Relaxed crystal structures

K2CuO2 (Immm), relaxed in HSE06:
{"group": "Immm", "cell": {"a": 8.514, "b": 2.997, "c": 6.066}, "sites": [["Cu", "2a", 0, 0, 0], ["K", "4f", 0.328, 0.5, 0], ["O", "4j", 0.5, 0, 0.287]]}

Ag2CuO2 (Immm), relaxed in r2SCAN+U:
{"group": "Immm", "cell": {"a": 4.425, "b": 2.919, "c": 10.011}, "sites": [["Cu", "2a", 0, 0, 0], ["Ag", "4i", 0, 0, 0.3518], ["O", "4j", 0.5, 0, 0.3685]]}

CuHgO2 (C2/m), relaxed in HSE06:
{"group": "C2/m", "cell": {"a": 7.027, "b": 2.981, "c": 6.218, "beta": 116.7}, "sites": [["Cu", "2a", 0, 0, 0], ["Hg", "2d", 0, 0.5, 0.5], ["O", "4i", 0.4301, 0, 0.7772]]}

Na4CuO3 (Immm), relaxed in HSE06:
{"group": "Immm", "cell": {"a": 5.954, "b": 3.933, "c": 10.854}, "sites": [["Cu", "2a", 0, 0, 0], ["Na", "8m", 0.2808, 0, 0.3352], ["O", "2d", 0.5, 0, 0.5], ["O", "4i", 0, 0, 0.1869]]}

CuCdO2 (C2/c), relaxed in r2SCAN+U:
{"group": "C2/c", "cell": {"a": 10.523, "b": 3.282, "c": 5.355, "beta": 103.16}, "sites": [["Cu", "4c", 0.25, 0.25, 0], ["Cd", "4e", 0, 0.2962, 0.25], ["O", "8f", 0.3621, 0.3202, 0.3449]]}

Cu3In2O6 (C2/m), relaxed in HSE06:
{"group": "C2/m", "cell": {"a": 6.144, "b": 8.503, "c": 5.99, "beta": 121.36}, "sites": [["Cu", "2a", 0, 0, 0], ["Cu", "4g", 0, 0.3414, 0], ["In", "4h", 0, 0.1855, 0.5], ["O", "4i", 0.2578, 0, 0.7654], ["O", "8j", 0.3336, 0.3235, 0.7458]]}

CuCdO2 (C2/m), relaxed in r2SCANh:
{"group": "C2/m", "cell": {"a": 6.168, "b": 2.92, "c": 6.072, "beta": 120.21}, "sites": [["Cu", "2a", 0, 0, 0], ["Cd", "2d", 0, 0.5, 0.5], ["O", "4i", 0.3302, 0, 0.7568]]}
